Relaxed point defects in Ca5Sn2 (Cccm)

Each is one defect in a periodic cell, named by the atoms that it adds and removes. Nearby atoms may have rearranged, and its site needn't be the most stable one. Unless it was free, the lattice is the bulk crystal's, which may come from another functional.

One Ca vacancy (Ca39Sn16), relaxed in r2SCAN:
55
Lattice="7.6836 0 -7.1187 15.3672 0 0 15.3672 -16.6557 -14.2375" pbc="T T T"
Ca 20.508 -15.337 -18.134
Sn 32.676 -14.814 -17.774
Sn 25.027 -14.687 -17.751
Ca 28.095 -15.227 -17.678
Ca 23.031 -12.767 -16.015
Ca 30.754 -12.767 -16.02
Ca 19.209 -12.429 -16.017
Ca 26.893 -12.205 -16.017
Ca 25.69 -15.227 -14.357
Sn 21.109 -14.814 -14.26
Sn 28.759 -14.687 -14.284
Ca 24.225 -9.767 -14.267
Sn 21.123 -10.234 -14.243
Sn 28.795 -10.159 -14.241
Ca 16.546 -9.792 -14.204
Ca 17.91 -15.337 -13.901
Ca 15.367 -12.831 -12.458
Ca 23.051 -12.764 -12.458
Ca 26.889 -12.254 -12.474
Ca 19.234 -8.328 -12.458
Ca 26.868 -8.328 -12.458
Ca 19.213 -12.254 -12.442
Sn 17.307 -10.159 -10.675
Sn 24.979 -10.234 -10.673
Ca 14.189 -9.792 -10.712
Ca 16.546 -6.864 -10.712
Sn 13.428 -6.497 -10.675
Sn 21.123 -6.421 -10.673
Ca 21.877 -9.767 -10.649
Ca 24.225 -6.888 -10.649
Ca 11.525 -8.398 -8.898
Ca 19.209 -8.258 -8.898
Ca 11.525 -4.451 -8.898
Ca 19.209 -4.227 -8.898
Ca 15.387 -3.888 -8.896
Ca 23.031 -3.888 -8.901
Sn 9.659 -1.969 -7.165
Ca 12.728 -1.428 -7.238
Ca 14.193 -6.888 -7.148
Ca 21.873 -6.864 -7.085
Sn 9.623 -6.497 -7.122
Sn 17.295 -6.421 -7.124
Sn 17.309 -1.841 -7.141
Ca 20.508 -1.319 -6.782
Ca 11.53 -4.402 -5.355
Ca 19.205 -4.402 -5.323
Ca 15.367 -3.891 -5.339
Ca 7.684 -3.825 -5.339
Ca 15.367 0 -5.339
Ca 10.227 -1.319 -3.896
Sn 5.708 -1.969 -3.513
Sn 13.426 -1.841 -3.537
Ca 18.006 -1.428 -3.44
Ca 7.684 0 -1.933
Ca 15.367 0 -1.626
